Relaxed structures from a DFT study of O in place of N at the 180° domain wall on (21-30) in wurtzite AlN

They can include metastable forms and reference structures, such as a clean host or a free molecule. Learned potentials proposed many of the starting structures, and made any amorphous part.

The defect with the wall at one place (Al108N107O, charge +1), relaxed in r2SCAN+rVV10:
216
Lattice="9.6921 0 0 0 8.5401 0 0 3.0522 28.6031" pbc="T T T"
N 2.537 0.247 0.378
N 7.383 0.247 0.378
Al 4.47 0.26 0.394
Al 9.316 0.26 0.394
N 0.114 2.07 0.732
Al 2.047 2.055 0.742
N 4.96 2.07 0.732
Al 6.892 2.055 0.743
N 2.535 5.744 1.438
N 7.381 5.745 1.438
Al 4.47 5.749 1.455
Al 9.316 5.749 1.455
N 0.127 7.571 1.779
Al 2.028 7.564 1.776
N 4.973 7.571 1.779
Al 6.874 7.564 1.776
N 2.548 2.691 2.482
Al 4.451 2.691 2.483
N 7.394 2.691 2.482
Al 9.297 2.691 2.483
N 0.126 4.517 2.835
Al 2.029 4.52 2.833
N 4.972 4.518 2.835
Al 6.875 4.52 2.833
N 2.546 8.18 3.537
Al 4.451 8.183 3.546
N 7.392 8.18 3.537
Al 9.297 8.183 3.546
N 0.124 1.472 3.892
Al 2.03 1.468 3.894
N 4.97 1.472 3.892
Al 6.876 1.468 3.894
N 2.547 5.128 4.594
Al 4.452 5.129 4.6
N 7.393 5.128 4.594
Al 9.298 5.129 4.6
N 0.124 6.959 4.947
Al 2.03 6.958 4.947
N 4.97 6.959 4.947
Al 6.877 6.958 4.947
N 2.547 2.079 5.654
Al 4.454 2.08 5.655
N 7.393 2.079 5.654
Al 9.3 2.08 5.655
N 0.124 3.91 6.006
Al 2.029 3.91 6.001
N 4.97 3.911 6.006
Al 6.875 3.91 6.001
N 2.546 7.567 6.709
Al 4.452 7.57 6.707
N 7.393 7.567 6.709
Al 9.299 7.57 6.707
N 0.123 0.858 7.064
Al 2.028 0.855 7.056
N 4.969 0.859 7.064
Al 6.874 0.856 7.056
N 2.549 4.521 7.766
Al 4.452 4.519 7.769
N 7.395 4.521 7.766
Al 9.298 4.518 7.769
N 0.125 6.348 8.119
Al 2.028 6.348 8.118
N 4.971 6.348 8.119
Al 6.874 6.348 8.118
N 2.55 1.467 8.822
Al 4.45 1.475 8.826
N 7.396 1.467 8.822
Al 9.297 1.475 8.825
Al 2.047 3.289 9.147
Al 6.893 3.29 9.147
N 0.112 3.294 9.162
N 4.958 3.294 9.163
N 2.536 6.969 9.869
Al 4.469 6.984 9.859
N 7.383 6.969 9.868
Al 9.315 6.984 9.859
N 0.114 8.791 10.224
Al 2.047 8.778 10.208
N 4.96 8.792 10.223
Al 6.892 8.778 10.207
Al 0.213 3.921 10.986
N 2.145 3.909 10.989
Al 5.059 3.921 10.986
N 6.991 3.909 10.989
Al 2.636 5.717 11.335
N 4.569 5.731 11.343
Al 7.482 5.717 11.334
N 9.414 5.73 11.343
Al 0.213 9.41 12.047
Al 5.058 9.411 12.047
N 6.993 9.406 12.05
N 2.147 9.406 12.051
Al 2.655 2.685 12.369
N 4.556 2.693 12.389
Al 7.501 2.685 12.368
N 9.402 2.692 12.39
Al 0.232 6.352 13.075
N 2.134 6.353 13.093
Al 5.078 6.353 13.076
N 6.981 6.353 13.092
Al 2.655 8.181 13.427
N 4.557 8.179 13.447
Al 7.498 8.181 13.425
N 9.402 8.178 13.447
Al 0.232 3.304 14.137
N 2.136 3.301 14.149
Al 5.078 3.304 14.138
N 6.983 3.302 14.148
Al 2.655 5.129 14.486
N 4.56 5.133 14.502
Al 7.498 5.13 14.485
N 9.405 5.133 14.502
Al 0.232 8.794 15.187
N 2.135 8.789 15.211
Al 5.077 8.793 15.194
N 6.983 8.79 15.207
Al 2.654 2.082 15.543
Al 7.496 2.082 15.542
N 4.56 2.082 15.557
N 9.405 2.081 15.559
Al 0.236 5.739 16.241
Al 5.075 5.741 16.248
N 2.138 5.742 16.262
N 6.982 5.742 16.261
Al 2.657 7.568 16.601
N 4.562 7.573 16.62
Al 7.494 7.568 16.593
N 9.402 7.566 16.621
Al 0.232 2.692 17.3
N 2.135 2.694 17.322
Al 5.076 2.69 17.306
N 6.984 2.693 17.319
Al 2.657 4.525 17.657
N 4.562 4.522 17.675
Al 7.493 4.522 17.651
N 9.402 4.529 17.672
Al 0.236 8.23 18.311
N 2.115 8.172 18.388
Al 5.085 8.186 18.36
N 7.006 8.178 18.379
Al 2.658 10.018 18.725
N 4.563 10.005 18.722
Al 7.493 10.023 18.723
N 9.403 10.008 18.73
Al 0.235 5.062 19.412
Al 5.085 5.124 19.423
N 7.006 5.142 19.429
N 2.115 5.154 19.432
Al 2.683 6.965 19.779
N 4.584 6.962 19.778
Al 7.419 6.964 19.779
O 9.367 6.961 19.778
Al 0.237 10.623 20.486
N 2.138 10.63 20.483
Al 5.075 10.621 20.483
N 6.983 10.626 20.483
Al 2.659 3.918 20.844
N 4.563 3.915 20.827
Al 7.493 3.911 20.847
N 9.402 3.92 20.833
N 2.115 7.568 21.518
N 7.006 7.571 21.529
Al 0.236 7.596 21.614
Al 5.085 7.574 21.55
Al 2.658 9.409 21.895
N 4.563 9.396 21.887
Al 7.493 9.413 21.898
N 9.402 9.4 21.88
Al 0.236 4.517 22.608
N 2.138 4.523 22.592
Al 5.076 4.52 22.602
N 6.982 4.522 22.593
N 9.402 6.349 22.934
N 4.562 6.356 22.938
Al 2.657 6.347 22.956
Al 7.494 6.344 22.962
N 2.135 10.01 23.644
N 6.984 10.011 23.647
Al 0.231 10.016 23.67
Al 5.076 10.011 23.664
Al 2.657 3.301 24.012
N 4.561 3.302 23.998
Al 7.497 3.301 24.013
N 9.404 3.302 23.997
Al 0.232 6.962 24.724
N 2.135 6.959 24.699
Al 5.077 6.963 24.718
N 6.983 6.959 24.702
Al 2.656 8.788 25.065
N 4.56 8.79 25.057
Al 7.5 8.788 25.067
N 9.405 8.789 25.054
Al 0.232 3.909 25.779
N 2.134 3.912 25.758
Al 5.077 3.909 25.778
N 6.98 3.913 25.76
Al 2.656 5.738 26.128
N 4.558 5.739 26.111
Al 7.5 5.738 26.129
N 9.403 5.738 26.11
Al 0.233 9.406 26.837
N 2.133 9.399 26.814
Al 5.079 9.406 26.836
N 6.979 9.399 26.815
Al 2.636 11.221 27.157
N 4.571 11.225 27.155
Al 7.481 11.221 27.158
N 9.416 11.225 27.154
Al 0.213 6.374 27.87
N 2.145 6.361 27.86
Al 5.059 6.374 27.869
N 6.992 6.361 27.861
Al 2.636 8.17 28.218
N 4.568 8.182 28.215
Al 7.482 8.17 28.218
N 9.414 8.182 28.215

The defect with the wall at one place (Al108N107O, charge +1), relaxed in r2SCAN+rVV10:
216
Lattice="9.6921 0 0 0 8.5401 0 0 3.0522 28.6031" pbc="T T T"
N 2.543 0.247 0.387
N 7.389 0.247 0.387
Al 4.475 0.26 0.385
Al 9.321 0.26 0.384
N 0.12 2.069 0.741
Al 2.052 2.055 0.732
N 4.965 2.069 0.741
Al 6.897 2.055 0.733
N 2.54 5.744 1.448
Al 4.475 5.749 1.446
N 7.387 5.744 1.449
Al 9.321 5.749 1.445
N 0.132 7.57 1.788
Al 2.033 7.564 1.766
N 4.978 7.571 1.787
Al 6.878 7.563 1.767
N 2.553 2.691 2.49
Al 4.455 2.691 2.474
N 7.399 2.691 2.491
Al 9.301 2.69 2.473
N 0.131 4.516 2.845
Al 2.035 4.52 2.823
N 4.976 4.518 2.845
Al 6.879 4.519 2.825
N 2.55 8.18 3.546
Al 4.455 8.183 3.536
N 7.397 8.18 3.547
Al 9.301 8.183 3.535
N 0.128 1.471 3.9
Al 2.035 1.468 3.883
N 4.973 1.472 3.9
Al 6.877 1.467 3.884
N 2.549 5.128 4.605
Al 4.456 5.131 4.592
N 7.397 5.127 4.609
Al 9.3 5.132 4.585
Al 2.036 6.96 4.939
Al 6.878 6.961 4.941
N 0.128 6.959 4.957
N 4.972 6.96 4.955
Al 4.457 2.079 5.646
Al 9.296 2.077 5.639
N 2.55 2.08 5.658
N 7.394 2.08 5.66
N 0.13 3.904 6.019
Al 2.038 3.906 5.991
N 4.97 3.912 6.018
Al 6.875 3.906 5.998
N 2.548 7.571 6.717
Al 4.456 7.568 6.704
N 7.397 7.572 6.72
Al 9.3 7.57 6.697
Al 2.039 0.86 7.049
N 0.13 0.867 7.07
N 4.969 0.86 7.073
Al 6.874 0.863 7.055
Al 9.295 4.568 7.709
N 2.525 4.517 7.777
Al 4.446 4.524 7.759
N 7.417 4.509 7.787
N 0.129 6.345 8.128
N 4.968 6.343 8.12
Al 2.038 6.362 8.121
Al 6.874 6.356 8.123
Al 9.296 1.4 8.81
N 2.525 1.48 8.827
Al 4.446 1.462 8.821
N 7.416 1.492 8.829
O 0.165 3.299 9.175
Al 2.112 3.303 9.177
N 4.948 3.3 9.176
Al 6.848 3.303 9.178
N 2.548 6.965 9.88
Al 4.456 6.959 9.881
N 7.394 6.968 9.88
Al 9.295 6.961 9.885
N 0.129 8.797 10.231
Al 2.039 8.789 10.245
N 4.968 8.793 10.225
Al 6.872 8.796 10.242
N 2.525 3.909 10.928
Al 4.446 3.913 10.948
N 7.416 3.907 10.917
Al 9.295 3.935 11.012
N 0.13 5.738 11.279
N 4.969 5.735 11.285
Al 6.874 5.748 11.293
Al 2.039 5.752 11.297
N 2.55 9.401 11.991
Al 4.456 9.399 12.001
N 7.394 9.401 11.99
Al 9.296 9.395 12.007
N 0.13 2.688 12.333
N 4.969 2.694 12.337
Al 2.038 2.683 12.36
Al 6.875 2.686 12.354
N 2.549 6.349 13.046
N 7.397 6.348 13.043
Al 4.457 6.35 13.062
Al 9.301 6.354 13.068
N 0.128 8.181 13.396
Al 2.035 8.18 13.411
N 4.972 8.18 13.397
Al 6.875 8.179 13.41
N 2.549 3.298 14.101
Al 4.456 3.302 14.116
N 7.397 3.297 14.097
Al 9.301 3.301 14.123
N 0.127 5.128 14.453
Al 2.033 5.127 14.465
N 4.973 5.129 14.456
Al 6.877 5.127 14.464
N 2.553 8.791 15.158
Al 4.456 8.788 15.177
N 7.399 8.79 15.157
Al 9.302 8.788 15.178
N 0.13 2.077 15.509
Al 2.034 2.076 15.528
N 4.975 2.078 15.509
Al 6.877 2.076 15.526
N 2.554 5.737 16.213
Al 4.455 5.745 16.235
N 7.401 5.737 16.212
Al 9.301 5.745 16.236
N 0.118 7.563 16.553
Al 2.052 7.559 16.557
N 4.963 7.564 16.553
Al 6.897 7.559 16.556
N 2.542 2.699 17.26
Al 4.475 2.713 17.268
N 7.389 2.699 17.258
Al 9.321 2.713 17.269
N 0.12 4.521 17.614
Al 2.052 4.508 17.617
N 4.966 4.521 17.614
Al 6.897 4.508 17.616
Al 0.219 8.191 18.396
N 2.151 8.178 18.38
Al 5.065 8.191 18.396
N 6.997 8.178 18.379
Al 2.642 9.986 18.744
N 4.575 10.001 18.734
Al 7.488 9.986 18.744
N 9.421 10.001 18.734
N 2.153 5.135 19.44
N 7 5.135 19.44
Al 0.218 5.14 19.456
Al 5.065 5.14 19.456
Al 2.661 6.955 19.778
N 4.562 6.962 19.781
Al 7.507 6.955 19.778
N 9.408 6.962 19.781
Al 0.238 10.622 20.485
N 2.14 10.622 20.483
Al 5.084 10.622 20.485
N 6.986 10.622 20.483
Al 2.66 3.911 20.834
N 4.563 3.908 20.837
Al 7.506 3.911 20.834
N 9.409 3.908 20.837
Al 0.237 7.574 21.547
N 2.142 7.571 21.539
Al 5.083 7.574 21.547
N 6.988 7.571 21.539
Al 2.659 9.399 21.896
N 4.565 9.403 21.893
Al 7.505 9.399 21.896
N 9.411 9.402 21.893
Al 0.237 4.52 22.602
N 2.142 4.519 22.596
Al 5.083 4.52 22.602
N 6.988 4.519 22.596
Al 2.658 6.349 22.948
Al 7.504 6.349 22.948
N 4.565 6.35 22.949
N 9.411 6.35 22.949
Al 0.235 10.011 23.657
N 2.142 10.01 23.655
Al 5.081 10.011 23.657
N 6.988 10.01 23.655
Al 2.66 3.3 24.003
N 4.565 3.301 24.008
Al 7.506 3.3 24.003
N 9.411 3.301 24.008
Al 0.236 6.961 24.709
N 2.142 6.958 24.711
Al 5.082 6.961 24.709
N 6.988 6.958 24.711
Al 2.66 8.786 25.057
N 4.565 8.789 25.066
Al 7.506 8.786 25.058
N 9.411 8.789 25.066
Al 0.237 3.909 25.77
N 2.14 3.912 25.767
Al 5.083 3.909 25.77
N 6.986 3.912 25.767
Al 2.661 5.738 26.119
N 4.563 5.738 26.12
Al 7.507 5.738 26.119
N 9.409 5.738 26.12
Al 0.238 9.405 26.827
N 2.139 9.398 26.823
Al 5.084 9.405 26.827
N 6.985 9.398 26.824
Al 2.642 11.22 27.148
Al 7.487 11.22 27.148
N 4.577 11.225 27.164
N 9.422 11.225 27.164
Al 0.219 6.375 27.86
N 2.152 6.36 27.869
Al 5.065 6.374 27.861
N 6.998 6.359 27.87
Al 2.642 8.169 28.209
N 4.575 8.182 28.225
Al 7.487 8.169 28.209
N 9.42 8.182 28.225

The defect with the wall at one place (Al108N107O, charge +1), relaxed in r2SCAN+rVV10:
216
Lattice="9.6921 0 0 0 8.5401 0 0 3.0522 28.6031" pbc="T T T"
N 2.537 0.246 0.382
N 7.383 0.246 0.382
Al 4.469 0.259 0.389
Al 9.315 0.259 0.389
N 0.113 2.069 0.736
Al 2.046 2.054 0.737
N 4.959 2.069 0.736
Al 6.892 2.054 0.737
N 2.535 5.744 1.442
Al 4.47 5.748 1.449
N 7.381 5.744 1.442
Al 9.316 5.748 1.449
N 0.126 7.57 1.783
Al 2.027 7.563 1.771
N 4.972 7.571 1.783
Al 6.873 7.563 1.77
N 2.548 2.69 2.485
Al 4.45 2.691 2.478
N 7.394 2.69 2.485
Al 9.296 2.69 2.478
N 0.125 4.517 2.839
Al 2.029 4.519 2.827
N 4.971 4.517 2.839
Al 6.875 4.519 2.827
N 2.546 8.179 3.541
Al 4.451 8.182 3.54
N 7.392 8.179 3.541
Al 9.297 8.182 3.54
N 0.123 1.471 3.895
Al 2.029 1.468 3.889
N 4.969 1.471 3.895
Al 6.875 1.468 3.888
N 2.546 5.127 4.598
Al 4.452 5.128 4.594
N 7.392 5.127 4.598
Al 9.298 5.128 4.594
Al 2.03 6.957 4.941
Al 6.876 6.957 4.941
N 0.123 6.958 4.951
N 4.969 6.958 4.951
Al 4.453 2.08 5.649
Al 9.299 2.079 5.649
N 2.546 2.079 5.657
N 7.392 2.079 5.657
N 0.123 3.91 6.01
Al 2.029 3.909 5.995
N 4.969 3.91 6.01
Al 6.874 3.909 5.995
N 2.546 7.566 6.714
Al 4.452 7.57 6.702
N 7.392 7.566 6.713
Al 9.298 7.569 6.701
Al 6.873 0.854 7.05
N 0.123 0.857 7.068
Al 2.028 0.854 7.05
N 4.969 0.858 7.067
N 2.548 4.521 7.768
Al 4.451 4.518 7.763
N 7.394 4.521 7.768
Al 9.297 4.517 7.763
N 0.125 6.346 8.124
Al 2.028 6.346 8.115
N 4.97 6.347 8.123
Al 6.872 6.346 8.111
N 2.549 1.466 8.825
Al 4.45 1.474 8.82
N 7.396 1.467 8.825
Al 9.296 1.474 8.819
Al 2.05 3.288 9.14
Al 6.89 3.288 9.139
N 0.113 3.293 9.166
N 4.955 3.294 9.165
Al 9.312 6.987 9.849
N 2.535 6.967 9.877
Al 4.469 6.985 9.855
N 7.383 6.968 9.872
N 0.114 8.791 10.228
Al 2.049 8.779 10.206
N 4.959 8.792 10.226
Al 6.891 8.78 10.203
Al 0.218 3.919 10.977
N 2.147 3.909 10.991
Al 5.058 3.919 10.983
N 6.99 3.908 10.988
Al 2.643 5.713 11.334
N 4.573 5.731 11.349
Al 7.474 5.714 11.326
N 9.408 5.723 11.351
Al 0.212 9.411 12.041
Al 5.058 9.408 12.046
N 2.143 9.409 12.056
N 6.996 9.408 12.05
Al 2.659 2.689 12.369
N 4.558 2.692 12.394
Al 7.495 2.687 12.362
N 9.399 2.7 12.392
Al 0.239 6.402 13.022
N 2.114 6.344 13.105
Al 5.087 6.357 13.075
N 7.003 6.35 13.097
Al 2.658 8.189 13.438
N 4.56 8.173 13.441
Al 7.493 8.194 13.437
N 9.4 8.175 13.448
Al 0.236 3.236 14.133
N 2.115 3.325 14.149
Al 5.087 3.296 14.144
N 7.006 3.312 14.145
Al 2.684 5.134 14.498
N 4.584 5.133 14.496
Al 7.419 5.134 14.498
O 9.367 5.131 14.496
Al 0.237 8.792 15.207
N 2.138 8.798 15.2
Al 5.076 8.79 15.203
N 6.983 8.795 15.2
N 4.563 2.084 15.545
Al 2.658 2.087 15.56
Al 7.492 2.08 15.564
N 9.402 2.089 15.55
N 2.115 5.738 16.236
N 7.006 5.741 16.248
Al 5.085 5.744 16.268
Al 0.237 5.765 16.331
Al 2.658 7.579 16.613
N 4.562 7.566 16.605
Al 7.493 7.583 16.616
N 9.402 7.569 16.598
Al 0.236 2.686 17.326
N 2.138 2.692 17.31
Al 5.076 2.69 17.32
N 6.982 2.692 17.311
Al 2.657 4.517 17.674
N 4.562 4.526 17.657
Al 7.494 4.514 17.68
N 9.402 4.519 17.652
Al 0.232 8.185 18.386
N 2.135 8.179 18.362
Al 5.076 8.181 18.381
N 6.983 8.18 18.365
Al 2.656 10.01 18.732
N 4.56 10.011 18.716
Al 7.496 10.011 18.733
N 9.404 10.011 18.715
Al 0.231 5.131 19.444
N 2.135 5.13 19.417
Al 5.076 5.132 19.437
N 6.983 5.13 19.42
Al 2.654 6.96 19.787
N 4.56 6.961 19.774
Al 7.498 6.96 19.788
N 9.405 6.96 19.772
Al 0.23 10.62 20.494
N 2.136 10.619 20.478
Al 5.076 10.62 20.492
N 6.982 10.62 20.479
Al 2.654 3.909 20.842
N 4.559 3.911 20.829
Al 7.497 3.909 20.844
N 9.404 3.909 20.829
Al 0.23 7.571 21.549
N 2.135 7.569 21.534
Al 5.076 7.571 21.549
N 6.982 7.57 21.535
Al 2.653 9.399 21.899
N 4.559 9.4 21.888
Al 7.498 9.399 21.899
N 9.404 9.4 21.888
Al 0.229 4.52 22.604
N 2.135 4.519 22.59
Al 5.075 4.52 22.604
N 6.982 4.519 22.592
N 4.559 6.35 22.945
N 9.404 6.349 22.944
Al 2.653 6.349 22.954
Al 7.498 6.349 22.954
N 2.135 10.009 23.65
Al 0.229 10.01 23.661
Al 5.075 10.01 23.661
N 6.981 10.009 23.65
Al 2.653 3.299 24.007
N 4.558 3.301 24.002
Al 7.499 3.3 24.008
N 9.404 3.301 24.002
Al 0.229 6.96 24.713
N 2.135 6.957 24.706
Al 5.075 6.961 24.713
N 6.981 6.957 24.706
Al 2.654 8.786 25.062
N 4.559 8.789 25.06
Al 7.5 8.786 25.062
N 9.405 8.789 25.06
Al 0.23 3.909 25.774
N 2.133 3.911 25.762
Al 5.076 3.909 25.774
N 6.979 3.911 25.762
Al 2.654 5.738 26.124
N 4.557 5.738 26.116
Al 7.5 5.738 26.124
N 9.403 5.738 26.116
Al 0.231 9.405 26.831
N 2.132 9.398 26.818
Al 5.077 9.405 26.831
N 6.978 9.398 26.819
Al 2.635 11.22 27.152
N 4.57 11.225 27.159
Al 7.481 11.22 27.152
N 9.416 11.224 27.159
Al 0.212 6.374 27.865
N 2.145 6.359 27.865
Al 5.059 6.374 27.865
N 6.991 6.359 27.865
Al 2.635 8.169 28.213
N 4.568 8.182 28.219
Al 7.481 8.169 28.213
N 9.414 8.182 28.219

The defect with the wall at one place (Al108N107O, charge +1), relaxed in r2SCAN+rVV10:
216
Lattice="9.6921 0 0 0 8.5401 0 0 3.0522 28.6031" pbc="T T T"
N 2.537 0.246 0.382
N 7.383 0.246 0.381
Al 4.469 0.259 0.389
Al 9.316 0.259 0.389
N 0.114 2.069 0.736
Al 2.046 2.054 0.737
N 4.96 2.069 0.736
Al 6.892 2.054 0.737
N 2.535 5.744 1.442
Al 4.47 5.748 1.449
N 7.381 5.744 1.442
Al 9.316 5.748 1.449
N 0.127 7.57 1.782
Al 2.028 7.563 1.771
N 4.973 7.57 1.783
Al 6.873 7.563 1.77
N 2.548 2.69 2.485
Al 4.451 2.691 2.478
N 7.395 2.69 2.485
Al 9.297 2.69 2.478
N 0.126 4.517 2.839
Al 2.029 4.519 2.828
N 4.972 4.517 2.839
Al 6.875 4.519 2.827
N 2.546 8.179 3.541
Al 4.452 8.182 3.54
N 7.393 8.179 3.54
Al 9.298 8.182 3.54
N 0.124 1.47 3.894
Al 2.03 1.467 3.888
N 4.97 1.471 3.894
Al 6.876 1.467 3.888
N 2.547 5.127 4.599
Al 4.452 5.129 4.594
N 7.393 5.127 4.598
Al 9.298 5.128 4.594
Al 2.031 6.958 4.942
Al 6.876 6.958 4.941
N 0.124 6.959 4.952
N 4.97 6.959 4.952
Al 4.453 2.079 5.648
Al 9.299 2.079 5.647
N 2.547 2.078 5.656
N 7.393 2.078 5.655
N 0.124 3.908 6.009
Al 2.03 3.908 5.998
N 4.97 3.909 6.009
Al 6.876 3.908 5.997
N 2.547 7.568 6.715
Al 4.453 7.569 6.705
N 7.393 7.568 6.713
Al 9.3 7.569 6.704
N 0.124 0.859 7.066
Al 2.029 0.858 7.052
N 4.97 0.859 7.066
Al 6.875 0.858 7.05
N 2.547 4.516 7.771
Al 4.452 4.519 7.758
N 7.393 4.517 7.769
Al 9.299 4.519 7.756
N 0.125 6.347 8.125
Al 2.03 6.344 8.108
N 4.968 6.348 8.126
Al 6.873 6.345 8.104
N 2.549 1.47 8.827
Al 4.452 1.467 8.819
N 7.395 1.47 8.824
Al 9.298 1.467 8.817
N 0.128 3.296 9.178
Al 2.031 3.296 9.169
N 4.97 3.297 9.18
Al 6.872 3.295 9.164
N 2.548 6.954 9.89
Al 4.451 6.965 9.879
N 7.397 6.958 9.88
Al 9.294 6.968 9.869
N 0.113 8.784 10.224
Al 2.05 8.78 10.202
N 4.956 8.784 10.222
Al 6.89 8.78 10.197
N 2.538 3.919 10.93
Al 4.474 3.933 10.913
N 7.383 3.917 10.923
Al 9.31 3.93 10.902
N 0.106 5.737 11.286
Al 2.048 5.722 11.264
N 4.968 5.743 11.287
Al 6.898 5.726 11.251
Al 0.213 9.412 12.036
Al 5.057 9.408 12.04
N 6.991 9.4 12.047
N 2.142 9.402 12.054
Al 2.641 2.671 12.392
N 4.572 2.68 12.405
Al 7.473 2.668 12.383
N 9.408 2.687 12.402
N 2.111 6.349 13.126
Al 0.204 6.405 13.058
Al 5.075 6.363 13.1
N 7.03 6.351 13.105
Al 2.656 8.179 13.437
N 4.558 8.172 13.441
Al 7.495 8.19 13.435
N 9.397 8.184 13.451
Al 0.237 3.233 14.127
N 2.113 3.326 14.15
Al 5.086 3.295 14.138
N 7.003 3.313 14.147
Al 2.681 5.138 14.492
N 4.581 5.131 14.495
Al 7.421 5.134 14.494
O 9.365 5.13 14.493
Al 0.238 8.797 15.208
N 2.138 8.8 15.2
Al 5.075 8.792 15.203
N 6.982 8.797 15.199
N 4.563 2.086 15.546
Al 2.659 2.087 15.563
Al 7.492 2.08 15.566
N 9.402 2.092 15.552
N 2.116 5.737 16.238
N 7.005 5.739 16.247
Al 5.085 5.743 16.269
Al 0.24 5.767 16.337
Al 2.657 7.579 16.612
N 4.562 7.566 16.604
Al 7.492 7.583 16.614
N 9.402 7.569 16.597
Al 0.236 2.687 17.327
N 2.138 2.693 17.311
Al 5.075 2.69 17.321
N 6.982 2.692 17.312
Al 2.657 4.518 17.674
N 4.562 4.526 17.657
Al 7.493 4.515 17.68
N 9.402 4.52 17.654
Al 0.232 8.186 18.387
N 2.135 8.179 18.362
Al 5.076 8.181 18.38
N 6.983 8.18 18.364
Al 2.656 10.01 18.732
N 4.56 10.011 18.716
Al 7.496 10.01 18.733
N 9.404 10.011 18.716
Al 0.231 5.132 19.445
N 2.135 5.13 19.418
Al 5.076 5.133 19.437
N 6.983 5.131 19.421
Al 2.654 6.961 19.787
N 4.559 6.961 19.774
Al 7.497 6.961 19.788
N 9.405 6.96 19.772
Al 0.23 10.62 20.494
N 2.136 10.619 20.478
Al 5.076 10.62 20.492
N 6.982 10.62 20.479
Al 2.654 3.909 20.842
N 4.559 3.911 20.829
Al 7.497 3.909 20.844
N 9.404 3.91 20.829
Al 0.23 7.571 21.549
N 2.135 7.569 21.534
Al 5.076 7.571 21.548
N 6.982 7.57 21.535
Al 2.653 9.399 21.899
N 4.559 9.4 21.888
Al 7.498 9.399 21.9
N 9.404 9.4 21.888
Al 0.229 4.52 22.605
N 2.135 4.519 22.59
Al 5.075 4.52 22.604
N 6.981 4.52 22.592
N 4.558 6.35 22.945
N 9.404 6.349 22.944
Al 2.652 6.349 22.954
Al 7.498 6.349 22.954
N 2.135 10.009 23.65
Al 0.229 10.01 23.661
Al 5.074 10.011 23.661
N 6.981 10.01 23.65
Al 2.653 3.3 24.007
N 4.558 3.301 24.002
Al 7.499 3.3 24.008
N 9.404 3.301 24.002
Al 0.229 6.961 24.713
N 2.135 6.957 24.706
Al 5.075 6.961 24.713
N 6.981 6.958 24.706
Al 2.654 8.786 25.062
N 4.559 8.789 25.06
Al 7.5 8.786 25.062
N 9.405 8.789 25.06
Al 0.23 3.909 25.774
N 2.133 3.911 25.762
Al 5.076 3.909 25.774
N 6.979 3.911 25.762
Al 2.654 5.738 26.124
N 4.557 5.738 26.116
Al 7.5 5.738 26.124
N 9.403 5.738 26.116
Al 0.232 9.405 26.831
N 2.132 9.398 26.818
Al 5.077 9.405 26.831
N 6.978 9.398 26.819
Al 2.635 11.22 27.152
N 4.57 11.225 27.159
Al 7.481 11.22 27.153
N 9.416 11.224 27.158
Al 0.213 6.374 27.864
N 2.145 6.359 27.865
Al 5.059 6.374 27.865
N 6.991 6.359 27.865
Al 2.635 8.169 28.213
N 4.568 8.182 28.219
Al 7.482 8.169 28.213
N 9.414 8.182 28.219
